Relaxed crystal structures

YPd2Si2 (P4/nmm), relaxed in r2SCAN:
{"group": "P4/nmm", "origin": 2, "cell": {"a": 4.137, "c": 9.977}, "sites": [["Y", "2c", 0.25, 0.25, 0.7476], ["Pd", "2a", 0.75, 0.25, 0], ["Pd", "2c", 0.25, 0.25, 0.3741], ["Si", "2b", 0.75, 0.25, 0.5], ["Si", "2c", 0.25, 0.25, 0.1331]]}

LuPt2Si2 (Cmme), relaxed in r2SCAN:
{"group": "Cmme", "cell": {"a": 5.91, "b": 5.65, "c": 10.023}, "sites": [["Lu", "4g", 0, 0.25, 0.7515], ["Pt", "4a", 0.25, 0, 0], ["Pt", "4g", 0, 0.25, 0.3722], ["Si", "4b", 0.25, 0, 0.5], ["Si", "4g", 0, 0.25, 0.1372]]}

LuPt2Si2 (C2/m), relaxed in r2SCAN:
{"group": "C2/m", "cell": {"a": 5.495, "b": 6.622, "c": 5.295, "beta": 118.31}, "sites": [["Lu", "2a", 0, 0, 0], ["Pt", "4h", 0, 0.2225, 0.5], ["Si", "4i", 0.3978, 0, 0.747]]}
